Relaxed structures: Pmc21 AlGaN2(100) [wurtzite (11-20)] on C2/c GdNbO4(010)

1 cell of AlGaN2(100) on 1 of GdNbO4(010), with [001] along [001]; the film is strained by +2.9% and −4.9% in the plane and +0.9% along its normal. The learned potential PET-MAD placed the film on the substrate, for up to three pairs of terminations. DFT then relaxed up to 6 Å on each side of the interface, with the rest of the substrate held and the rest of the film rigid, and the same atoms of each slab alone.

The interface (12 Al, 12 Ga, 8 Gd, 24 N, 8 Nb and 32 O atoms), relaxed in r2SCAN+rVV10:
96
Lattice="5.095 0 0 0.3977 5.3099 0 0 0 53.76" pbc="T T F"
O 2.804 1.103 7.078
O 5.243 4.219 7.079
Nb 3.821 0.003 8.124
Gd 1.473 2.656 8.065
O 5.049 1.275 8.945
O 2.996 4.035 8.94
O 2.444 1.322 9.755
O 0.505 3.988 9.756
Nb 1.273 0.002 10.527
Gd 4.022 2.656 10.769
O 5.151 0.846 11.645
O 2.889 4.465 11.642
O 2.666 1.815 12.519
O 0.279 3.495 12.519
Gd 3.821 0 13.414
Nb 1.473 2.655 13.661
O 0.322 1.356 14.482
O 2.623 3.954 14.482
O 2.869 1.356 15.186
O 5.171 3.954 15.186
Nb 4.02 2.655 16.007
Gd 1.274 0 16.254
O 5.214 1.815 17.149
O 2.826 3.495 17.149
O 2.628 0.84 18.026
O 5.413 4.47 18.026
Gd 1.473 2.655 18.921
Nb 3.821 0 19.168
O 4.972 1.299 19.989
O 3.068 4.011 19.989
O 2.425 1.299 20.694
O 0.521 4.011 20.694
Nb 1.274 0 21.515
Gd 4.02 2.655 21.761
O 0.08 0.84 22.656
O 2.865 4.47 22.656
O 2.626 1.792 23.467
O 5.31 3.461 23.587
Gd 3.813 0.022 24.433
Nb 1.495 2.634 24.66
O 2.456 4.09 25.341
O 0.24 1.474 25.624
O 2.812 1.413 26.059
O 4.978 3.977 26.383
Gd 1.315 0.041 27.107
Nb 4.036 2.554 27.207
O 2.335 3.066 27.893
O 4.552 0.954 28.113
N 4.838 3.489 29.209
N 2.392 5.252 29.372
Al 4.244 5.255 29.438
Al 1.617 3.544 29.466
Ga 1.403 0.848 30.932
Ga 4.114 2.642 30.872
N 4.543 0.773 30.97
N 2.153 2.646 30.967
Al 1.618 3.516 32.538
N 4.823 3.494 32.49
N 2.396 5.232 32.531
Al 4.281 5.278 32.539
Ga 1.401 0.848 34.109
N 4.541 0.775 34.112
Ga 4.091 2.643 34.093
N 2.137 2.655 34.11
Al 1.61 3.507 35.688
N 4.819 3.494 35.688
N 2.395 5.233 35.689
Al 4.282 5.276 35.688
Ga 1.398 0.844 37.274
N 4.534 0.778 37.273
Ga 4.082 2.64 37.272
N 2.128 2.65 37.273
Al 1.61 3.507 38.858
N 4.819 3.494 38.857
N 2.395 5.233 38.858
Al 4.282 5.276 38.858
Ga 1.398 0.844 40.443
N 4.534 0.778 40.442
Ga 4.082 2.64 40.442
N 2.128 2.65 40.443
Al 1.603 3.509 42.021
N 4.811 3.496 42.023
N 2.39 5.228 42.022
Al 4.279 5.275 42.021
Ga 1.401 0.85 43.588
N 4.536 0.764 43.609
Ga 4.075 2.633 43.585
N 2.12 2.665 43.611
Al 1.598 3.532 45.218
N 4.809 3.485 45.197
N 2.41 5.227 45.189
Al 4.294 5.257 45.222
Ga 1.31 1.014 46.575
Ga 3.93 2.472 46.573
N 4.598 0.763 46.747
N 2.124 2.668 46.761

The strained slab of Pmc21 AlGaN2(100) [wurtzite (11-20)] alone (12 Al, 12 Ga and 24 N atoms), relaxed in r2SCAN+rVV10:
48
Lattice="5.095 0 0 0.3977 5.3099 0 0 0 30.72" pbc="T T F"
N 4.884 3.491 6.636
N 2.406 5.254 6.646
Al 1.547 3.687 6.861
Al 4.17 5.115 6.854
N 4.553 0.777 8.243
Ga 1.418 0.87 8.203
Ga 4.124 2.638 8.188
N 2.171 2.659 8.257
Al 1.63 3.523 9.847
N 4.835 3.497 9.822
N 2.405 5.248 9.827
Al 4.294 5.281 9.845
N 4.555 0.783 11.416
Ga 1.416 0.856 11.412
N 2.152 2.663 11.419
Ga 4.106 2.652 11.408
Al 1.625 3.517 12.998
N 4.834 3.504 12.997
N 2.409 5.242 12.998
Al 4.297 5.286 12.997
N 4.549 0.787 14.582
Ga 1.412 0.854 14.583
N 2.143 2.66 14.582
Ga 4.096 2.65 14.582
Al 1.625 3.517 16.167
N 4.834 3.504 16.166
N 2.409 5.242 16.167
Al 4.297 5.286 16.167
N 4.549 0.787 17.751
Ga 1.412 0.854 17.752
N 2.143 2.66 17.752
Ga 4.096 2.65 17.751
Al 1.618 3.519 19.33
N 4.826 3.506 19.332
N 2.405 5.237 19.331
Al 4.294 5.285 19.33
N 4.55 0.774 20.918
Ga 1.415 0.859 20.897
Ga 4.09 2.642 20.894
N 2.135 2.675 20.92
Al 1.613 3.542 22.527
N 4.823 3.494 22.507
N 2.425 5.236 22.498
Al 4.309 5.267 22.531
Ga 1.324 1.024 23.885
Ga 3.945 2.481 23.882
N 4.613 0.772 24.056
N 2.139 2.678 24.07

The interface (12 Al, 12 Ga, 8 Gd, 24 N, 8 Nb and 32 O atoms), relaxed in r2SCAN+rVV10:
96
Lattice="5.095 0 0 0.3977 5.3099 0 0 0 53.76" pbc="T T F"
O 2.804 1.103 7.028
O 5.243 4.219 7.029
Gd 1.473 2.656 8.015
Nb 3.821 0.003 8.074
O 5.049 1.275 8.895
O 2.996 4.035 8.89
O 2.444 1.322 9.705
O 0.505 3.988 9.706
Nb 1.273 0.002 10.476
Gd 4.022 2.656 10.719
O 5.151 0.846 11.595
O 2.889 4.465 11.592
O 2.666 1.815 12.469
O 0.279 3.495 12.469
Gd 3.821 0 13.364
Nb 1.473 2.655 13.61
O 0.322 1.356 14.431
O 2.623 3.954 14.431
O 2.869 1.356 15.136
O 5.171 3.954 15.136
Nb 4.02 2.655 15.957
Gd 1.274 0 16.204
O 5.214 1.815 17.099
O 2.826 3.495 17.099
O 2.628 0.84 17.976
O 5.413 4.47 17.976
Gd 1.473 2.655 18.871
Nb 3.821 0 19.118
O 4.972 1.299 19.939
O 3.068 4.011 19.939
O 2.425 1.299 20.643
O 0.521 4.011 20.643
Nb 1.274 0 21.464
Gd 4.02 2.655 21.711
O 0.08 0.84 22.606
O 2.865 4.47 22.606
O 2.632 1.791 23.422
O 5.31 3.465 23.541
Gd 3.817 0.021 24.387
Nb 1.495 2.635 24.607
O 2.462 4.088 25.295
O 0.25 1.46 25.555
O 2.812 1.413 26.02
O 4.99 3.976 26.364
Gd 1.316 0.037 27.078
Nb 4.015 2.554 27.15
O 2.348 3.124 27.829
O 4.581 0.987 28.045
N 4.767 3.447 29.281
N 1.931 0.043 29.401
Ga 1.578 3.57 29.506
Ga 4.222 5.27 29.472
Al 4.111 2.643 30.903
Al 1.414 0.887 30.951
N 4.628 0.864 30.974
N 2.225 2.59 30.978
N 1.945 0.032 32.547
N 4.754 3.456 32.513
Ga 3.896 0.018 32.552
Ga 1.617 3.537 32.555
Al 1.425 0.886 34.125
N 4.635 0.873 34.126
N 2.214 2.602 34.125
Al 4.103 2.654 34.112
N 1.949 0.027 35.703
Ga 3.902 0.017 35.702
Ga 1.616 3.531 35.704
N 4.753 3.465 35.703
Al 1.431 0.884 37.288
N 4.64 0.871 37.287
N 2.216 2.61 37.288
Al 4.103 2.653 37.288
N 1.949 0.027 38.873
Ga 3.902 0.017 38.872
Ga 1.616 3.531 38.873
N 4.753 3.465 38.872
Al 1.431 0.884 40.457
N 4.64 0.871 40.457
N 2.216 2.61 40.457
Al 4.103 2.653 40.457
N 1.96 0.029 42.034
Ga 3.912 0.016 42.041
Ga 1.621 3.533 42.039
N 4.76 3.461 42.037
Al 1.435 0.887 43.602
N 4.639 0.866 43.628
N 2.207 2.614 43.625
Al 4.099 2.647 43.602
N 1.978 0.018 45.192
Ga 1.621 3.544 45.247
N 4.757 3.46 45.206
Ga 3.928 0.007 45.258
Al 1.355 1.049 46.579
Al 3.978 2.481 46.583
N 4.694 0.859 46.804
N 2.216 2.613 46.796

The strained slab of Pmc21 AlGaN2(100) [wurtzite (11-20)] alone (12 Al, 12 Ga and 24 N atoms), relaxed in r2SCAN+rVV10:
48
Lattice="5.095 0 0 0.3977 5.3099 0 0 0 30.72" pbc="T T F"
N 1.963 0.04 6.649
N 4.83 3.462 6.659
Ga 1.547 3.693 6.819
Ga 4.173 5.176 6.821
Al 1.438 0.908 8.188
N 4.65 0.872 8.21
N 2.25 2.603 8.219
Al 4.131 2.645 8.182
N 1.958 0.045 9.803
Ga 3.912 0.017 9.815
Ga 1.633 3.542 9.815
N 4.77 3.457 9.804
Al 1.44 0.891 11.386
N 4.649 0.875 11.388
N 2.229 2.608 11.389
Al 4.117 2.657 11.384
N 1.964 0.031 12.969
Ga 3.917 0.021 12.968
Ga 1.631 3.535 12.969
N 4.768 3.469 12.969
Al 1.446 0.888 14.554
N 4.654 0.875 14.553
N 2.23 2.614 14.554
Al 4.118 2.657 14.553
N 1.964 0.031 16.138
Ga 3.917 0.021 16.137
Ga 1.631 3.535 16.139
N 4.768 3.469 16.138
Al 1.446 0.888 17.723
N 4.654 0.875 17.722
N 2.23 2.614 17.723
Al 4.118 2.657 17.723
N 1.975 0.033 19.3
Ga 3.926 0.02 19.306
Ga 1.635 3.537 19.305
N 4.774 3.465 19.303
Al 1.45 0.891 20.868
N 4.654 0.87 20.894
N 2.222 2.618 20.891
Al 4.114 2.651 20.868
N 1.993 0.022 22.458
Ga 3.942 0.011 22.524
Ga 1.636 3.548 22.512
N 4.772 3.464 22.472
Al 1.37 1.053 23.845
Al 3.993 2.485 23.848
N 4.709 0.863 24.07
N 2.231 2.617 24.061
